Relaxed structures from a DFT study of Sn on Si's site next to interstitial Li in SiO2 (P3221)

They can include metastable forms, forms that only their symmetry keeps from distorting, and reference structures, such as a clean host or a free molecule. Many lattices were held, and may come from another functional. Learned potentials proposed many of the starting structures, and made any amorphous part.

A supercell with the defect (1 Li, 96 O, 47 Si and 1 Sn atoms, charge +1), relaxed in r2SCAN:
145
Lattice="-12.2981 4.2602 0 -2.4596 -12.7805 0 7.3788 4.2602 10.8321" pbc="T T T"
Si -8.458 -6.294 0.012
Si -1.181 -2.015 0.027
Si -8.531 2.259 0.015
Si -13.418 -6.342 0.052
Si -3.713 -6.048 0.103
O -2.153 -6.019 0.529
O -4.574 -10.301 0.573
O -11.923 -6.15 0.614
O -9.531 -1.782 0.638
O -4.633 -1.743 0.643
O -7.062 2.462 0.648
O -7.009 -6.017 0.652
O -12.016 2.508 0.654
O -12.027 -2.516 1.111
O -2.141 -11.034 1.21
O -9.456 -6.83 1.163
O -7.078 -2.522 1.154
O -2.186 -2.513 1.194
O -4.584 1.725 1.158
O -9.544 1.758 1.169
O -4.553 -6.502 1.401
Si -1.193 -6.514 1.748
Si -3.627 -10.793 1.8
Si -10.924 -6.634 1.797
Si -8.528 -2.279 1.814
Si -3.654 -2.26 1.822
Si -11.007 1.993 1.808
Si -6.043 1.982 1.81
Si -6.082 -6.434 1.909
O -11.465 -8.008 2.439
O -1.739 -7.894 2.372
O 0.762 -3.659 2.425
O -1.708 0.607 2.419
O -6.557 -7.862 2.477
O -9.076 -3.655 2.45
O -4.222 -3.622 2.475
O -6.573 0.623 2.502
O -10.895 -5.501 2.937
O -1.137 -5.389 2.906
O -5.956 3.127 2.948
O -3.585 -9.661 2.951
O 1.351 -1.162 2.987
O -8.456 -1.146 2.962
O -3.569 -1.148 2.997
O -6.158 -5.321 3.077
Si -7.507 -8.504 3.616
Si -2.636 -8.508 3.574
Si -10.027 -4.31 3.583
Si -0.176 -4.28 3.584
Si -7.554 0.01 3.631
Si -2.611 -0.008 3.611
Si -9.996 4.242 3.607
Si -5.136 -4.219 3.671
O -11.077 -3.22 4.149
O -3.561 -7.365 4.228
O -8.527 1.146 4.249
O 1.39 1.176 4.191
O -8.466 -7.381 4.264
O -6.033 -3.064 4.347
O -1.076 -3.138 4.282
O -3.525 1.146 4.271
O -1.668 -9.115 4.719
O 0.764 -4.949 4.715
O -9.105 -4.882 4.782
O -4.166 -4.865 4.792
O -1.637 -0.615 4.752
O -9.105 3.647 4.817
O -4.099 3.666 4.775
O -6.663 -0.579 4.852
Si 1.245 -6.362 5.316
Si -8.548 -6.255 5.425
Si -3.626 -6.259 5.402
Si -1.116 -1.989 5.416
Si -8.551 2.263 5.416
Si -3.557 2.291 5.407
Si 1.339 2.29 5.362
Si -6.116 -1.947 5.501
O -9.53 -1.992 5.844
O -2.162 -6.024 6.04
O -7.055 2.493 5.986
O -2.096 2.51 6.045
O 2.802 2.511 6.003
O -7.086 -5.988 6.057
O 0.342 -1.76 6.072
O -4.653 -1.694 6.146
O 0.298 -6.797 6.55
O -4.623 -6.785 6.56
O -2.142 -2.444 6.592
O -4.553 1.823 6.599
O 0.363 1.791 6.554
O -7.071 5.998 6.6
O 2.82 -2.492 6.658
O -7.101 -2.44 6.7
Si -8.662 -2.447 7.122
Si -6.077 -6.518 7.202
Si -1.156 -6.53 7.2
Si -3.596 -2.24 7.236
Si -1.085 2.027 7.206
Si 3.746 1.963 7.199
Si -6.045 2.056 7.154
Si 1.329 -2.243 7.262
O -9.117 -3.859 7.75
O -6.453 0.624 7.824
O 3.195 0.571 7.807
O -4.166 4.89 7.844
O -1.678 -7.901 7.868
O 0.83 -3.652 7.862
O -4.11 -3.598 7.917
O -1.581 0.625 7.858
O 3.348 -5.634 8.308
O -1.071 -5.397 8.35
O -6.043 3.141 8.35
O -5.97 -5.409 8.371
O -3.518 -1.077 8.402
O 1.351 -1.132 8.439
O 3.753 3.023 8.423
O -1.067 3.116 8.397
Si 2.263 -8.61 9.002
Si -5.059 -4.274 9.044
Si -0.119 -4.28 9.009
Sn 4.436 -4.267 9.034
Li -5.031 0.005 9.024
Si -2.464 0.004 9.036
Si 2.26 0.07 9.029
Si -5.088 4.268 9.01
Si -0.159 4.287 9.04
O 1.369 -7.423 9.63
O -1.033 -3.114 9.65
O 1.313 1.249 9.594
O -1.118 5.432 9.649
O -6.045 -3.161 9.683
O -3.521 1.084 9.672
O -6.02 5.371 9.71
O 3.377 -2.884 9.771
O -4.121 3.604 10.126
O -4.123 -4.862 10.221
O 0.794 -4.918 10.178
O -6.435 -0.64 10.226
O -1.601 -0.633 10.218
O 5.675 3.611 10.182
O 0.748 3.709 10.249
O 3.182 -0.393 10.289
Si 1.317 -6.309 10.8
Si -3.603 2.259 10.828
Si 1.285 2.301 10.828
